Relaxed structures: I-42d CdSnP2(110) on Pnma LaInO3(100)

2 cells of CdSnP2(110) on 2 of LaInO3(100), with [1-10] along [010]; the film is strained by −1.0% and −1.6% in the plane and +1.0% along its normal. The learned potential PET-MAD placed the film on the substrate, for up to three pairs of terminations. DFT then relaxed up to 6 Å on each side of the interface, with the rest of the substrate held and the rest of the film rigid, and the same atoms of each slab alone.

The interface (22 Cd, 28 In, 28 La, 84 O, 44 P and 22 Sn atoms), relaxed in r2SCAN+rVV10:
228
Lattice="0 8.2268 0 -11.4469 0 0 0 0 56" pbc="T T F"
O -7.667 0.142 6.553
O -1.944 0.142 6.553
O -7.669 3.973 6.551
O -1.945 3.973 6.551
O -10.794 2.057 7.145
O -5.07 2.057 7.145
La -8.436 6.172 7.212
La -2.712 6.172 7.212
In -5.809 0.11 7.494
In -0.085 0.11 7.494
In -5.81 4.004 7.493
In -0.087 4.004 7.493
La -8.516 2.059 7.617
La -2.792 2.059 7.617
O -6.133 6.168 7.586
O -0.41 6.168 7.586
O -9.753 4.598 8.559
O -4.029 4.598 8.559
O -9.754 7.744 8.56
O -4.031 7.744 8.56
O -6.788 0.428 9.346
O -1.064 0.428 9.346
O -6.791 3.676 9.343
O -1.068 3.676 9.343
La -11.325 6.171 10.04
La -5.601 6.171 10.04
O -9.232 2.056 10.079
O -3.508 2.056 10.079
In -8.608 0.021 10.378
In -2.885 0.021 10.378
In -8.608 4.093 10.379
In -2.885 4.093 10.379
O -7.983 6.17 10.549
O -2.259 6.17 10.549
La -5.81 2.055 10.754
La -0.087 2.055 10.754
O -10.326 4.61 11.579
O -4.603 4.61 11.579
O -10.326 7.731 11.579
O -4.603 7.731 11.579
O -7.465 0.496 12.191
O -1.741 0.496 12.191
O -7.465 3.617 12.191
O -1.741 3.617 12.191
O -10.793 2.057 13.1
O -5.069 2.057 13.1
La -8.675 6.17 13.052
La -2.951 6.17 13.052
In -5.723 0 13.37
In 0 0 13.37
In -5.723 4.113 13.37
In 0 4.113 13.37
O -6.378 6.17 13.641
O -0.654 6.17 13.641
La -8.496 2.057 13.688
La -2.772 2.057 13.688
O -9.706 4.61 14.549
O -3.982 4.61 14.549
O -9.706 7.731 14.549
O -3.982 7.731 14.549
O -6.844 0.496 15.161
O -1.121 0.496 15.161
O -6.844 3.617 15.161
O -1.121 3.617 15.161
La -11.357 6.17 16.022
La -5.634 6.17 16.022
O -9.239 2.057 16.07
O -3.516 2.057 16.07
In -8.585 0 16.34
In -2.862 0 16.34
In -8.585 4.113 16.34
In -2.862 4.113 16.34
O -7.931 6.17 16.611
O -2.208 6.17 16.611
La -5.813 2.057 16.659
La -0.089 2.057 16.659
O -10.326 4.61 17.52
O -4.603 4.61 17.52
O -10.326 7.731 17.52
O -4.603 7.731 17.52
O -7.465 0.496 18.132
O -1.741 0.496 18.132
O -7.465 3.617 18.132
O -1.741 3.617 18.132
O -10.793 2.057 19.04
O -5.069 2.057 19.04
La -8.675 6.17 18.992
La -2.951 6.17 18.992
In -5.723 0 19.311
In 0 0 19.311
In -5.723 4.113 19.311
In 0 4.113 19.311
La -8.496 2.057 19.629
La -2.772 2.057 19.629
O -6.378 6.17 19.581
O -0.654 6.17 19.581
O -9.706 4.61 20.49
O -3.982 4.61 20.49
O -9.706 7.731 20.49
O -3.982 7.731 20.49
O -6.833 0.472 21.123
O -1.11 0.479 21.115
O -6.852 3.603 21.095
O -1.128 3.66 21.1
O -9.188 2.039 22.004
O -3.435 2.056 22.034
La -11.367 6.152 21.983
La -5.67 6.17 22.03
In -8.581 4.114 22.264
In -2.844 4.135 22.286
In -8.564 8.224 22.282
In -2.852 8.222 22.263
La -0.043 2.101 22.517
O -8.017 6.165 22.524
La -5.758 2.043 22.559
O -2.269 6.186 22.599
O -4.636 4.441 23.326
O -10.396 4.474 23.321
O -10.271 7.714 23.424
O -4.634 7.876 23.369
O -7.531 3.607 24.104
O -7.56 0.458 24.247
O -1.794 0.466 24.188
O -1.814 3.631 24.18
O -10.826 2.038 24.81
O -6.311 6.125 24.797
O -5.242 2.074 24.974
La -8.641 6.218 24.978
La -2.861 6.298 25.025
In -5.722 4.158 25.099
O -0.556 6.155 25.077
In -11.408 8.189 25.11
In -11.425 4.114 25.181
In -5.725 8.12 25.21
La -2.965 2.045 25.536
La -8.625 2.168 25.577
O -9.573 4.431 26.201
O -3.876 8.126 26.249
O -4.031 4.548 26.389
O -9.766 0.017 26.477
P -0.721 2.615 27.696
P -6.692 6.808 27.753
P -6.405 2.747 27.915
P -0.876 6.785 27.981
Sn -5.08 4.929 28.139
Sn -10.812 0.533 28.203
Cd -10.72 4.741 28.193
Cd -5.054 0.464 28.256
Cd -1.959 2.776 29.933
Sn -7.79 2.742 30.039
P -9.236 0.694 30.125
P -3.536 4.781 30.097
Sn -2.094 6.828 30.149
Cd -7.699 6.899 30.082
P -3.467 0.694 30.184
P -9.188 4.812 30.18
Sn -4.925 0.697 32.228
P -6.415 2.698 32.155
P -0.691 2.774 32.205
Sn -10.646 4.782 32.225
Cd -4.932 4.759 32.245
P -0.646 6.821 32.201
Cd -10.666 0.701 32.253
P -6.356 6.871 32.255
P -3.518 0.708 34.296
Cd -7.774 2.742 34.323
Sn -2.059 2.735 34.33
P -9.242 4.821 34.296
Sn -7.782 6.849 34.33
Cd -2.05 6.855 34.323
P -9.229 0.654 34.365
P -3.506 4.767 34.365
Sn -10.644 0.679 36.436
Cd -4.912 0.687 36.444
P -0.643 2.712 36.402
Cd -10.636 4.8 36.444
Sn -4.92 4.792 36.436
P -6.367 6.825 36.402
P -6.382 2.765 36.471
P -0.658 6.878 36.471
P -9.242 0.708 38.516
Cd -2.05 2.742 38.543
P -3.518 4.821 38.516
Cd -7.774 6.855 38.543
P -3.506 0.654 38.586
Sn -7.782 2.735 38.551
P -9.229 4.767 38.586
Sn -2.059 6.849 38.551
P -6.367 2.712 40.622
P -0.643 6.825 40.622
Cd -10.636 0.687 40.665
Sn -4.92 0.679 40.657
P -0.658 2.765 40.691
Sn -10.644 4.792 40.657
Cd -4.912 4.8 40.665
P -6.382 6.878 40.691
P -3.518 0.708 42.736
P -9.242 4.821 42.736
P -9.229 0.654 42.806
Cd -7.774 2.742 42.763
Sn -2.059 2.735 42.771
P -3.506 4.767 42.806
Sn -7.782 6.849 42.771
Cd -2.05 6.855 42.763
Cd -4.944 0.693 44.843
Cd -10.667 4.807 44.843
Sn -10.657 0.673 44.856
P -0.674 2.708 44.882
P -6.415 2.772 44.914
Sn -4.934 4.787 44.856
P -6.397 6.822 44.882
P -0.691 6.886 44.914
P -9.226 0.692 46.915
P -3.502 4.805 46.915
P -3.526 0.725 47.004
Sn -7.839 2.769 47.007
P -9.249 4.839 47.004
Sn -2.116 6.883 47.007
Cd -1.982 2.758 47.139
Cd -7.705 6.871 47.139
Sn -5.361 0.596 48.672
Cd -11.034 0.771 48.671
Sn -11.084 4.709 48.672
Cd -5.31 4.885 48.671
P -6.578 2.705 49.187
P -0.855 6.818 49.187
P -0.835 2.793 49.479
P -6.558 6.906 49.479

The strained slab of I-42d CdSnP2(110) alone (22 Cd, 44 P and 22 Sn atoms), relaxed in r2SCAN+rVV10:
88
Lattice="0 8.2268 0 -11.4469 0 0 0 0 35.84" pbc="T T F"
P -0.835 2.708 6.975
P -6.558 6.821 6.975
P -6.573 2.797 7.264
P -0.849 6.911 7.264
Cd -5.327 0.617 7.792
Sn -11.088 0.795 7.807
Cd -11.051 4.731 7.792
Sn -5.364 4.908 7.807
Cd -1.969 2.718 9.325
Cd -7.693 6.831 9.325
Sn -7.826 2.728 9.445
Sn -2.102 6.841 9.445
P -9.233 0.647 9.463
P -3.509 0.686 9.542
P -9.232 4.8 9.542
P -3.51 4.761 9.463
P -6.409 2.716 11.544
P -0.686 6.83 11.544
Cd -10.66 0.676 11.627
Sn -4.935 0.698 11.608
P -0.671 2.773 11.589
Sn -10.658 4.812 11.608
Cd -4.936 4.789 11.627
P -6.394 6.887 11.589
P -9.228 0.655 13.738
P -3.517 0.709 13.668
Cd -7.773 2.743 13.695
Sn -2.058 2.736 13.703
P -9.241 4.822 13.668
P -3.505 4.768 13.738
Sn -7.781 6.849 13.703
Cd -2.049 6.856 13.695
Sn -10.643 0.68 15.809
Cd -4.911 0.688 15.817
P -0.642 2.713 15.774
P -6.381 2.766 15.843
Cd -10.635 4.801 15.817
Sn -4.919 4.793 15.809
P -6.366 6.826 15.774
P -0.657 6.879 15.843
P -9.241 0.709 17.888
Sn -7.781 2.736 17.923
Cd -2.049 2.743 17.915
P -3.517 4.822 17.888
Sn -2.058 6.849 17.923
Cd -7.773 6.856 17.915
P -3.505 0.655 17.958
P -9.228 4.768 17.958
Cd -10.635 0.688 20.037
Sn -4.919 0.68 20.029
P -6.366 2.713 19.995
Sn -10.643 4.793 20.029
Cd -4.911 4.801 20.037
P -0.642 6.826 19.995
P -0.657 2.766 20.064
P -6.381 6.879 20.064
P -3.517 0.709 22.108
Cd -7.773 2.743 22.136
Sn -2.058 2.736 22.143
P -9.241 4.822 22.108
Sn -7.781 6.849 22.143
Cd -2.049 6.856 22.136
P -9.228 0.655 22.178
P -3.505 4.768 22.178
Sn -10.656 0.674 24.229
Cd -4.943 0.694 24.216
Cd -10.666 4.808 24.216
Sn -4.933 4.788 24.229
P -0.672 2.709 24.254
P -6.414 2.773 24.287
P -6.396 6.822 24.254
P -0.69 6.886 24.287
P -9.225 0.692 26.287
P -3.501 4.806 26.287
P -3.525 0.726 26.376
Sn -7.838 2.77 26.379
P -9.248 4.84 26.376
Sn -2.115 6.884 26.379
Cd -1.981 2.759 26.512
Cd -7.704 6.872 26.512
Sn -5.36 0.597 28.044
Cd -11.033 0.772 28.043
Sn -11.083 4.71 28.044
Cd -5.309 4.886 28.043
P -6.577 2.705 28.559
P -0.854 6.819 28.559
P -0.834 2.793 28.852
P -6.557 6.907 28.852
